Relaxed structures from a DFT study of an O vacancy near the interface of orthorhombic Hf0.5Zr0.5O2(100) on amorphous SiO2

They can include metastable forms and reference structures, such as a clean host or a free molecule. Learned potentials proposed many of the starting structures, and made any amorphous part.

A reaction's end (HHf25O173Si37Zr25, charge +1), relaxed in HSE06:
261
Lattice="11.3069 0 0 0.0483 11.343 0 0 0 25.8547" pbc="T T T"
O 9.688 7.963 0.006
O 2.874 5.986 0.149
O 11.203 10.241 0.064
O 6.745 1.045 0.181
O 4.956 7.638 0.231
O 9.313 1.865 0.281
O 0.345 6.765 0.306
O 7.269 8.836 0.252
O 4.902 4.118 0.406
O 2.455 10.909 0.382
Zr 9.115 4.102 0.944
Hf 1.092 4.958 0.944
Zr 2.414 1.819 0.952
Hf 3.557 9.268 1.034
Zr 11.288 8.571 1.198
Zr 4.644 5.827 1.284
Zr 6.832 10.672 1.285
Hf 10.46 0.587 1.442
Hf 5.917 2.765 1.359
Hf 8.223 7.382 1.39
O 4.24 1.608 1.793
O 10.909 3.7 1.849
O 8.79 10.737 1.759
O 6.585 6.195 1.869
O 1.855 8.452 1.883
O 7.687 3.316 2.429
O 2.017 3.394 2.445
O 5.309 10.09 2.408
O 0.925 1.081 2.474
O 3.204 5.58 2.649
O 8.884 5.598 2.583
O 9.894 7.919 2.554
O 4.151 7.914 2.653
O 11.024 10.218 2.707
O 6.478 1.013 2.754
O 0.703 6.152 2.927
O 7.48 8.696 2.95
O 5.294 4.035 3.002
O 9.793 1.621 3.111
O 3.006 10.75 3.061
Zr 4.585 0.507 3.613
Zr 0.257 2.836 3.613
Zr 7.056 5.108 3.638
Zr 2.416 7.325 3.601
Zr 9.26 9.686 3.718
Hf 7.953 1.805 4.019
Hf 3.429 4.072 4.005
Hf 10.302 6.293 4.003
Hf 5.641 8.598 3.95
Hf 1.247 10.878 3.997
O 3.516 1.99 4.485
O 10.35 4.239 4.525
O 5.839 6.54 4.469
O 1.258 8.791 4.508
O 8.119 11.101 4.544
O 9.579 8.087 5.041
O 5.07 10.348 5.034
O 0.511 1.283 5.059
O 7.309 3.554 5.054
O 2.763 5.816 5.11
O 1.685 3.55 5.226
O 8.475 5.821 5.211
O 3.954 8.086 5.259
O 10.726 10.368 5.313
O 6.21 1.29 5.352
O 4.7 4.269 5.704
O 0.192 6.533 5.705
O 6.978 8.833 5.654
O 2.47 11.098 5.737
O 9.183 2.021 5.764
Zr 4.591 6.347 6.249
Zr 2.308 1.803 6.285
Zr 9.115 4.076 6.278
Zr 0.083 8.617 6.269
Zr 6.87 10.884 6.281
Hf 10.367 0.629 6.638
Hf 5.862 2.882 6.649
Hf 1.374 5.139 6.634
Hf 8.127 7.433 6.562
Hf 3.648 9.688 6.603
O 6.427 6.262 7.105
O 1.93 8.567 7.126
O 4.138 1.758 7.197
O 10.952 4.012 7.176
O 8.678 10.85 7.207
O 9.89 7.96 7.615
O 0.834 1.142 7.654
O 7.625 3.45 7.711
O 3.162 5.67 7.681
O 5.401 10.255 7.657
O 8.763 5.695 7.818
O 1.999 3.409 7.918
O 4.287 7.999 7.854
O 11.016 10.235 7.914
O 6.528 1.172 7.995
O 0.777 6.297 8.322
O 7.527 8.597 8.3
O 9.781 1.799 8.422
O 5.258 3.987 8.408
O 3.059 10.833 8.395
Zr 2.538 7.435 8.843
Zr 4.747 0.643 8.943
Zr 0.185 2.9 8.936
Zr 6.935 5.25 8.896
Zr 9.207 9.739 8.915
Hf 10.211 6.391 9.112
Hf 1.215 10.854 9.202
Hf 7.931 1.986 9.328
Hf 3.439 4.082 9.311
Hf 5.71 8.735 9.268
O 1.269 8.787 9.644
O 5.706 6.648 9.674
O 10.299 4.362 9.793
O 8.361 0.014 9.994
O 3.564 1.998 9.985
O 0.569 1.236 10.22
O 2.747 5.851 10.246
O 9.654 8.123 10.175
O 5.194 10.494 10.259
O 7.314 3.754 10.402
O 8.42 6.016 10.388
O 10.773 10.334 10.542
O 6.227 1.489 10.635
O 1.626 3.549 10.568
O 3.911 8.239 10.551
O 7.117 9.044 10.863
O 4.68 4.348 11.032
O 0.027 6.502 10.988
O 9.151 2.28 11.14
O 2.299 10.904 11.136
Zr 4.465 6.443 11.44
Zr 0.201 8.511 11.354
Zr 2.246 1.607 11.482
Zr 9.055 4.354 11.49
Hf 9.954 0.522 11.617
Zr 6.753 11.024 11.684
Hf 8.258 7.645 11.79
Hf 1.258 5.205 11.857
Hf 5.926 3.108 12.102
O 6.411 6.49 12.122
O 1.84 8.309 12.319
Hf 3.389 9.56 12.326
O 10.872 3.971 12.462
O 8.482 11.167 12.581
O 3.008 5.848 12.82
O 9.903 8.602 12.762
O 3.47 1 12.975
O 8.84 5.947 12.993
O 6.097 1.33 13.132
O 5.196 10.45 13.092
Si 0.23 2.65 13.177
O 1.882 3.253 13.179
O 7.476 3.946 13.186
O 4.629 7.812 13.172
O 10.887 10.852 13.419
O 4.511 3.443 13.539
Si 6.136 7.348 13.537
O 7.311 8.406 13.462
O 0.778 5.902 13.716
Si 4.812 0.566 13.791
H 0.221 11.258 14.024
Si 7.854 5.272 14.128
Si 10.267 9.431 14.103
O 2.685 9.907 14.187
Si 3.123 3.505 14.333
Si 2.244 6.14 14.299
O 6.536 6.151 14.588
O 11.081 2.516 14.701
O 0.283 8.813 14.754
O 2.828 4.879 15.127
O 2.486 7.458 15.175
Si 1.859 8.951 15.177
O 9.124 9.599 15.204
O 4.78 0.712 15.41
O 2.863 2.356 15.444
O 8.696 5.036 15.477
O 0.342 0.267 15.967
Si 11.052 1.77 16.122
Si 4.096 1.864 16.365
O 9.5 1.608 16.525
O 5.047 3.178 16.548
O 9.527 7.363 16.487
Si 9.404 5.775 16.748
Si 9.185 8.932 16.697
O 1.749 9.538 16.699
O 10.8 5.02 17.048
O 0.541 2.655 17.206
Si 0.53 10.492 17.173
O 7.489 3.047 17.335
O 10.436 9.688 17.41
O 7.768 9.123 17.481
Si 8.711 2.145 17.828
Si 6.035 3.568 17.77
O 3.654 1.412 17.861
Si 11.096 3.796 18.081
O 8.621 5.561 18.125
O 6.097 5.138 18.18
O 0.769 0.015 18.506
O 8.154 0.883 18.648
O 9.761 3.062 18.662
Si 7.058 8.89 18.949
Si 7.335 5.79 19.041
O 5.555 2.713 19.051
O 5.445 9.015 19.2
Si 4.236 1.83 19.339
O 0.68 4.282 19.309
O 7.321 7.359 19.347
O 1.252 6.852 19.666
O 7.752 9.959 19.939
Si 8.454 0.042 19.991
O 0.592 9.346 19.996
Si 0.312 10.917 19.986
O 4.667 0.502 20.124
O 10.063 11.161 20.154
O 3.29 2.645 20.385
O 7.469 5.026 20.448
Si 1.157 5.389 20.355
O 3.073 8.648 20.416
Si 1.53 8.185 20.544
Si 4.669 8.749 20.621
O 2.629 5.073 20.905
O 0.994 0.384 21.154
O 7.993 0.921 21.237
O 5.075 4.335 21.233
Si 3.56 3.885 21.428
O 5.199 7.415 21.367
Si 4.67 0.137 21.706
Si 6.578 4.591 21.722
O 0.185 5.476 21.653
O 5.022 9.907 21.698
O 1.006 7.919 22.056
O 7.206 3.235 22.305
O 3.26 0.417 22.386
Si 7.235 1.638 22.431
O 5.753 1.011 22.52
Si 1.687 0.618 22.578
Si 0.437 6.592 22.809
O 6.506 5.749 22.853
Si 5.475 6.997 22.906
O 3.335 3.644 23.021
O 1.371 2.091 23.17
O 4.101 6.656 23.667
O 10.393 6.728 23.678
O 1.234 10.886 23.693
O 8.076 1.357 23.792
O 1.616 6.219 23.834
O 6.179 8.201 23.753
Si 2.486 2.824 24.132
Si 2.828 6.924 24.656
O 3.297 1.724 24.977
O 2.675 8.451 25.161
Si 7.933 1.877 25.288
Si 10.192 6.422 25.27
Si 5.89 8.665 25.252
Si 1.144 11.075 25.277
O 1.856 3.558 25.494
O 10.683 4.78 25.536
O 7.447 3.379 25.65
O 5.217 10.086 25.643
O 0.592 1.196 25.802
O 8.646 5.877 25.828
